Relaxed structures from a DFT study of an O vacancy near the interface of HfO2/SiO2 on Si(001)

They can include metastable forms and reference structures, such as a clean host or a free molecule. Learned potentials proposed many of the starting structures, and made any amorphous part.

A periodic cell (H8Hf66O259Si244, charge +1, net moment 1 μB), relaxed in HSE06:
577
Lattice="10.8885 10.8885 0 -10.8885 10.8885 0 1.0762 -0.3654 37.9438" pbc="T T T"
O -8.03 13.61 0.141
O 2.858 13.608 0.142
O -2.563 8.104 0.201
O -2.562 18.994 0.2
Si -1.424 9.26 0.267
Si -6.854 14.734 0.288
Si 4.034 14.731 0.288
Si -1.421 20.148 0.268
Si 1.6 1.725 0.417
Si 2.008 7.051 0.378
Si -6.781 9.384 0.425
Si 4.108 9.384 0.426
Si 1.6 12.612 0.419
Si 2.01 17.937 0.374
Si -3.683 6.968 0.498
Si -3.681 17.857 0.497
Si -1.709 3.568 0.618
Si -3.379 12.68 0.579
Si 7.508 12.679 0.581
Si -1.708 14.457 0.618
Si 0.246 8.144 1.549
Si 0.248 19.03 1.547
Si -8.057 10.938 1.619
Si 2.831 10.938 1.621
Si 3.029 5.456 1.716
Si -5.251 8.189 1.745
Si 5.638 8.189 1.744
Si -2.405 10.898 1.714
Si 8.484 10.898 1.715
Si -5.215 13.664 1.66
Si 5.673 13.664 1.662
Si 3.029 16.343 1.715
Si -2.576 5.381 1.8
Si -2.575 16.27 1.8
Si 0.106 2.759 1.851
Si 0.105 13.646 1.852
Si -1.1 6.79 2.995
Si -9.358 9.531 2.995
Si 1.53 9.531 2.997
Si -3.854 9.566 3.046
Si 7.035 9.566 3.045
Si -6.616 12.263 2.976
Si 4.272 12.262 2.978
Si -1.099 17.678 2.994
Si 1.562 4.154 3.065
Si -6.545 6.796 3.122
Si 4.345 6.796 3.122
Si 1.562 15.043 3.065
Si -1.101 1.288 3.187
Si -3.963 4.104 3.156
Si -1.102 12.176 3.187
Si -3.962 14.993 3.155
Si -2.537 2.704 4.43
Si 0.215 5.485 4.436
Si -7.975 8.187 4.379
Si -2.482 8.161 4.367
Si 2.914 8.187 4.38
Si -5.257 10.912 4.38
Si 5.632 10.912 4.38
Si -7.959 13.624 4.373
Si -2.538 13.593 4.43
Si 2.93 13.625 4.374
Si 0.215 16.373 4.436
Si -2.481 19.049 4.366
Si -5.244 5.464 4.532
Si -10.63 10.833 4.49
Si 0.258 10.833 4.491
Si -5.244 16.352 4.531
Si -1.155 4.088 5.765
Si 4.253 4.078 5.796
Si -3.83 6.833 5.797
Si 1.57 6.842 5.773
Si -6.602 9.54 5.754
Si -1.151 9.494 5.789
Si 4.287 9.54 5.754
Si -3.905 12.25 5.772
Si 6.984 12.249 5.772
Si -9.281 12.257 5.78
Si 1.607 12.257 5.781
Si -1.155 14.976 5.765
Si 4.253 14.967 5.797
Si -3.83 17.72 5.797
Si 1.57 17.731 5.772
Si -1.15 20.382 5.788
Si 0.215 2.725 7.123
Si 2.912 5.47 7.127
Si -5.226 8.189 7.129
Si 5.663 8.188 7.129
Si -2.524 10.884 7.105
Si 8.365 10.883 7.104
Si -5.25 13.616 7.131
Si 0.214 13.615 7.124
Si 5.639 13.615 7.131
Si 2.911 16.359 7.127
Si -2.494 5.446 7.155
Si 0.209 8.156 7.157
Si -7.935 10.904 7.152
Si 2.953 10.904 7.152
Si -2.495 16.334 7.156
Si 0.208 19.044 7.157
Si -1.171 1.359 8.464
Si -3.888 4.08 8.487
Si 1.563 4.113 8.479
Si -6.593 6.808 8.48
Si -1.143 6.805 8.526
Si 4.296 6.808 8.481
Si -9.317 9.527 8.489
Si -3.861 9.546 8.491
Si 1.573 9.527 8.489
Si 7.029 9.544 8.492
Si -1.172 12.249 8.465
Si -6.573 12.265 8.514
Si 4.316 12.265 8.513
Si -3.888 14.969 8.488
Si 1.56 15.002 8.48
Si -1.144 17.694 8.527
Si 2.955 2.783 9.827
Si -5.24 5.445 9.849
Si -7.936 8.18 9.848
Si 2.954 8.18 9.848
Si 0.169 10.867 9.817
Si 11.058 10.867 9.817
Si -2.54 13.595 9.845
Si 8.349 13.594 9.843
Si 2.954 13.672 9.824
Si 0.213 5.441 9.873
Si 5.649 5.445 9.852
Si -2.521 8.176 9.866
Si 8.368 8.176 9.868
Si -5.193 10.911 9.86
Si 5.696 10.91 9.858
Si 0.21 16.33 9.876
Si 1.563 1.377 11.06
Si 1.563 12.267 11.058
Si -1.2 4.083 11.181
Si -3.901 6.816 11.205
Si 1.587 6.82 11.206
Si 6.988 6.816 11.209
Si -6.532 9.532 11.186
Si 4.357 9.533 11.187
Si -1.204 14.975 11.185
Si 1.586 17.709 11.207
Si 4.317 4.105 11.261
Si -1.182 9.538 11.251
Si 9.707 9.538 11.253
Si -3.861 12.247 11.276
Si 7.028 12.245 11.275
Si 4.316 14.993 11.258
Si 0.176 2.654 12.418
Si -7.919 10.973 12.389
Si 2.969 10.974 12.388
Si 0.176 13.544 12.415
Si -2.548 5.463 12.553
Si 2.966 5.517 12.595
Si -5.206 8.179 12.62
Si 0.22 8.173 12.564
Si 5.684 8.181 12.623
Si -5.21 13.619 12.648
Si 5.676 13.616 12.643
Si -2.551 16.353 12.565
Si 2.966 16.404 12.593
Si 0.221 19.063 12.567
Si -2.557 10.849 12.684
Si 8.332 10.849 12.687
Si 1.531 4.043 13.693
Si -9.219 9.606 13.732
Si 1.668 9.605 13.728
Si 1.53 14.931 13.693
Si -1.159 6.816 13.912
Si -6.609 12.202 13.915
Si -1.1 12.213 13.906
Si 4.277 12.204 13.915
Si 9.789 12.212 13.912
Si -1.157 17.708 13.919
Si -6.636 6.921 14.036
Si 4.252 6.925 14.037
Si -3.877 15.013 14.017
Si 7.016 15.011 14
Si -3.884 9.479 14.137
Si 7.006 9.481 14.142
Si 0.043 5.179 15.049
Si 0.566 0.19 15.149
Si 2.623 2.52 15.053
Si 0.561 11.076 15.142
Si 2.617 13.406 15.052
Si 0.046 16.07 15.051
Si -2.163 2.97 15.167
Si -7.608 8.777 15.205
Si 3.278 8.78 15.203
Si -5.79 10.402 15.217
Si 5.097 10.404 15.217
Si -2.157 13.859 15.168
Si -5.03 5.762 15.289
Si 5.855 5.775 15.304
Si -2.65 7.842 15.448
Si 8.244 7.849 15.458
O 1.565 1.4 15.596
O 1.562 12.282 15.594
O -1.05 4.085 15.655
O -1.047 14.976 15.656
O -3.829 6.762 15.755
O 7.067 6.768 15.76
H 0.824 5.803 16.139
H 0.827 16.69 16.144
O 3.053 3.335 16.394
O 3.038 14.221 16.396
O 0.31 10.251 16.543
O -2.695 13.086 16.506
O 8.165 13.094 16.5
H -5.511 10.829 16.618
H 5.373 10.831 16.619
O 0.321 21.145 16.552
O 5.125 5.426 16.721
O 2.494 8.664 16.675
O 5.135 16.265 16.699
O 2.498 19.549 16.678
O -1.982 8.093 16.94
O -1.979 18.988 16.953
Si 1.282 9.369 17.511
Si 1.294 20.261 17.519
Si 2.595 3.398 17.939
Si 2.586 14.284 17.942
O 6.472 14.419 17.934
O -4.402 14.452 17.873
O -0.847 5.926 17.994
Si -3.019 13.624 17.991
Si 7.869 13.607 18
O -0.845 16.826 18.012
O 1.077 4 18.077
Si 5.323 4.655 18.113
O 1.07 14.889 18.09
Si 5.317 15.531 18.11
Si -1.099 7.514 18.178
O 0.335 8.259 18.208
Si -1.094 18.415 18.192
O 0.341 19.157 18.22
O -1.66 3.484 18.484
O -1.664 14.386 18.498
O 3.837 4.214 18.622
Si -0.383 4.504 18.633
O -8.219 12.806 18.559
O 2.664 12.804 18.564
O 3.827 15.105 18.62
Si -0.384 15.402 18.648
O -8.917 10.274 18.683
O 1.948 10.274 18.678
O -3.436 12.421 18.962
O 7.495 12.382 18.964
O -4.946 5.583 19.278
O 5.961 5.557 19.303
Si -8.823 11.664 19.504
Si 2.065 11.657 19.505
O -1.872 7.754 19.619
O -1.859 18.659 19.639
O 0.563 1.281 19.886
O 0.581 12.177 19.927
O -4.211 10.1 19.972
O 6.669 10.083 19.991
O -0.177 4.734 20.211
Si -3.359 11.468 20.244
O -0.171 15.636 20.228
Si 7.545 11.441 20.256
O -1.764 11.2 20.45
O 9.134 11.144 20.474
Si -4.509 5.197 20.787
O 2.951 11.468 20.841
Si -4.494 16.082 20.816
O -7.958 11.498 20.856
Si -0.486 1.039 21.06
O -3.073 4.544 21.089
Si -0.499 11.953 21.074
O -3.044 15.447 21.126
Si -1.695 7.987 21.213
Si -1.694 18.898 21.233
Hf -4.886 8.801 21.267
Hf 5.99 8.816 21.311
O 5.271 15.059 21.416
O -4.526 6.664 21.499
O 6.382 6.672 21.511
O -5.597 15.062 21.459
O -0.534 8.942 21.612
O -3.829 12.126 21.635
O 7.073 12.099 21.646
O 3.24 16.673 21.649
O -0.546 19.861 21.647
O 3.257 5.775 21.685
Hf -1.178 4.474 21.817
Hf -1.154 15.39 21.847
O -0.853 2.417 21.912
O -6.727 8.245 21.909
O 4.155 8.241 21.895
O -0.817 13.343 21.935
O -3.045 8.559 22.028
O -1.583 6.578 22.07
O 7.843 8.572 22.056
O -1.561 17.491 22.094
O 1.56 18.631 22.136
O 2.849 3.172 22.177
Si 3.894 4.384 22.206
O 1.558 7.712 22.164
O 2.855 14.04 22.153
Si 3.882 15.282 22.164
O 0.19 0.297 22.336
Si 3.018 7.202 22.384
O 0.097 11.167 22.36
Si 3.011 18.095 22.37
O -5.449 10.251 22.568
O 5.356 10.306 22.582
Hf 3.194 11.875 22.743
Hf -7.77 11.952 22.762
Hf 0.685 9.238 23.133
Hf 0.708 20.146 23.132
O 0.375 4.822 23.157
O 0.462 15.782 23.22
Hf -3.328 6.636 23.32
O -8.286 9.98 23.285
O 2.59 9.962 23.286
Hf -3.318 17.536 23.328
Hf -4.313 11.743 23.514
Hf 6.579 11.75 23.532
O -6.007 12.826 23.562
O 4.892 12.846 23.58
O 1.582 1.847 23.731
O 1.607 12.656 23.684
O -4.446 5.016 23.831
O 3.818 15.508 23.818
O -4.408 15.913 23.838
O 3.848 4.609 23.863
O -2.019 15.747 23.942
Hf -0.451 1.559 23.954
O -2.056 4.878 23.951
Hf -0.459 12.421 23.975
O -2.473 12.858 24.013
O 8.402 12.883 24.018
O 3.325 18.113 24.047
O 3.353 7.224 24.057
O -5.027 7.603 24.06
O 5.888 7.625 24.053
Hf -6.433 9.201 24.104
Hf 4.443 9.203 24.148
Hf 1.879 14.614 24.073
Hf 1.835 3.854 24.18
Hf -0.482 6.045 24.735
O 0.561 7.836 24.666
O -0.24 10.604 24.746
O 10.649 10.615 24.735
Hf -0.499 16.94 24.736
O 0.622 18.669 24.665
O -2.186 7.446 24.783
O -2.141 18.314 24.811
O -4.681 10.167 24.893
O 6.24 10.16 24.887
Hf 5.044 5.93 25.004
Hf -3.393 14.494 25.018
Hf 7.486 14.51 25.017
Hf 5.017 16.805 24.995
O -7.188 11.24 25.079
O 3.731 11.215 25.074
O 0.158 14.013 25.222
O 0.11 3.082 25.26
O 1.361 5.497 25.468
O -4.323 12.584 25.514
O 6.561 12.578 25.535
Hf -6.362 13.098 25.693
Hf 4.53 13.081 25.711
O 2.704 13.952 25.845
O 2.71 3.031 25.895
O -5.297 14.912 25.942
O 5.56 14.907 25.939
Hf 2.15 7.322 26.019
O -7.178 8.794 26.034
O 3.713 8.78 26.043
Hf 2.168 18.31 26.025
O -4.234 6.283 26.338
O 6.71 6.285 26.332
O 3.586 16.842 26.424
O 3.752 6.034 26.512
O -2.284 9.782 26.516
O 8.612 9.789 26.521
O -1.125 6.01 26.61
O -0.955 16.868 26.622
Hf -2.605 7.591 26.783
Hf 8.299 7.61 26.819
Hf -0.366 10.432 26.798
Hf 10.523 10.467 26.799
Hf -4.065 10.658 26.75
Hf 6.826 10.658 26.758
O 1.467 11.679 26.836
O 1.456 0.805 26.869
O -2.919 3.771 26.912
O 1.28 9.133 26.876
Hf -7.864 10.519 26.92
Hf 3.017 10.472 26.926
O -2.884 14.66 26.898
O 1.281 20.051 26.87
O -0.966 1.484 27.039
O -0.953 12.367 27.002
Hf 0.934 2.744 27.168
Hf 0.938 13.605 27.153
O -6.2 11.822 27.346
O 4.682 11.804 27.353
O -4.389 8.842 27.555
O 6.535 8.824 27.564
Hf -4.384 4.927 27.908
Hf -4.369 15.817 27.897
O -0.923 7.95 28.017
O 1.925 17.815 28.045
O -0.919 18.838 28.02
O 1.953 6.922 28.073
O -0.512 3.936 28.202
O -3.629 12.045 28.173
O 7.259 12.043 28.18
O -0.492 14.796 28.206
O 2.243 3.807 28.324
O 2.247 14.666 28.296
Hf -2.011 13.387 28.379
Hf 8.869 13.405 28.39
Hf 3.388 5.484 28.506
O -2.884 6.196 28.548
O -5.974 14.593 28.477
O 4.902 14.589 28.483
Hf 3.358 16.366 28.48
O -2.83 17.072 28.515
Hf -0.949 5.874 28.757
O -5.713 6.427 28.791
O 5.236 6.412 28.842
Hf -0.901 16.745 28.763
O -8.122 9.733 28.875
O 2.764 9.735 28.883
O -0.271 10.346 28.866
O 10.615 10.346 28.871
Hf 0.826 8.519 28.981
Hf 0.826 19.426 28.985
Hf -5.295 12.79 29.203
Hf 5.595 12.784 29.212
O 0.924 12.76 29.348
O 0.915 1.89 29.359
Hf 5.771 8.35 29.401
Hf -5.134 8.358 29.387
O -3.574 14.373 29.398
O 7.297 14.37 29.413
O -5.489 10.499 29.636
O 5.406 10.496 29.638
O -7.16 12.413 29.891
O 3.731 12.408 29.9
O 0.172 6.943 30.105
O 0.193 17.84 30.106
Hf 2.353 2.987 30.209
Hf 2.351 13.868 30.2
O -1.617 12.769 30.261
O 9.264 12.772 30.27
O 2.858 16.006 30.35
O 2.9 5.119 30.381
O -3.531 8.221 30.377
O 7.382 8.217 30.377
Hf -7.282 10.385 30.528
Hf 3.613 10.381 30.532
Hf 0.006 11.381 30.59
Hf 10.891 11.393 30.592
O -1.348 4.662 30.757
O -1.329 15.549 30.751
O -6.478 8.502 30.893
O 4.418 8.498 30.897
O 0.89 9.366 30.882
O 0.898 20.264 30.885
O -5.033 13.402 31.236
O 5.86 13.385 31.245
Hf -2.955 14.144 31.402
Hf 7.929 14.14 31.414
O 1.944 0.863 31.599
O 1.939 11.745 31.6
O 1.062 3.701 31.665
O 1.07 14.575 31.669
Si -3.181 8.416 31.941
Si 7.724 8.413 31.944
Si -0.306 4.508 31.973
O 3.527 14.299 32.036
Si -0.295 15.391 31.974
O 3.511 3.398 32.062
O -3.822 4.932 32.088
O -3.811 15.823 32.086
O -1.72 7.853 32.182
Hf 0.269 7.874 32.152
O -1.703 18.739 32.186
Hf 0.284 18.765 32.154
O 2.402 7.225 32.261
O -3.422 9.961 32.317
O 7.481 9.958 32.317
O -1.012 10.996 32.274
O 9.885 11.004 32.282
O 2.409 18.114 32.254
Hf 2.519 5.199 32.469
Si -6.057 13.496 32.511
Si 4.83 13.495 32.51
Hf 2.53 16.09 32.462
O 0.355 5.825 32.616
O -3.072 12.604 32.619
O 7.818 12.602 32.634
O 0.367 16.71 32.608
O -7.683 9.852 32.693
O 3.209 9.85 32.693
O -4.383 7.599 32.763
O 6.521 7.598 32.761
O 4.739 5.967 32.95
Si -2.48 11.146 32.927
Si 8.416 11.145 32.935
O -6.637 12.011 32.857
O 4.239 12.018 32.863
O 4.731 16.853 32.942
Hf -6.825 7.97 32.97
Hf 4.058 7.963 32.973
Si -8.148 11.375 32.992
Si 2.734 11.37 32.994
O -1.116 3.602 33.081
Si -4.509 5.949 33.103
Si 6.388 5.95 33.102
O -1.112 14.491 33.08
O -5.458 14.197 33.85
O 0.284 8.722 33.935
O 5.424 14.198 33.851
O 0.294 19.611 33.938
O 1.92 0.791 34.308
O 1.914 11.673 34.31
O 2.446 5.223 34.422
O 2.445 16.11 34.414
O -3.704 5.846 34.513
O -2.63 10.966 34.546
O -3.696 16.733 34.512
O 8.263 10.96 34.553
Si -0.902 3.439 34.746
Si -0.9 14.328 34.745
O 3.417 7.634 34.819
O 3.42 18.519 34.814
O 0.623 2.887 35.084
O 0.623 13.771 35.086
O -1.633 7.46 35.246
O -1.627 18.349 35.246
O 3.486 2.53 35.326
O -1.264 4.909 35.293
O -2.095 13.395 35.252
O 3.483 13.413 35.327
O 8.796 13.391 35.256
O -1.257 15.798 35.293
Si 2.444 6.471 35.448
Si -0.143 8.14 35.372
Si -5.778 13.679 35.382
Si 5.108 13.675 35.382
Si 2.448 17.356 35.443
Si -0.137 19.028 35.373
Si 1.956 1.953 35.452
Si -2.41 6.06 35.487
O -4.687 12.459 35.514
O 6.201 12.457 35.51
Si 1.954 12.836 35.454
Si -2.403 16.949 35.486
Si -3.076 12.135 35.567
Si 7.813 12.133 35.569
O 0.936 6.991 35.718
O 0.941 17.878 35.718
O -0.089 9.215 36.613
O -5.455 14.679 36.625
O 5.432 14.675 36.625
O -0.083 20.102 36.614
O 1.872 1.254 36.907
O 2.864 5.908 36.909
O 1.871 12.139 36.909
O 2.87 16.793 36.903
O -3.032 5.998 36.98
O -3.027 16.887 36.979
O -2.737 11.685 37.066
O 8.146 11.684 37.069
H -0.164 3.622 37.226
H -5.06 9.59 37.157
H 5.828 9.591 37.157
H -0.162 14.511 37.226
O -6.789 7.889 37.892
O 4.098 7.889 37.895
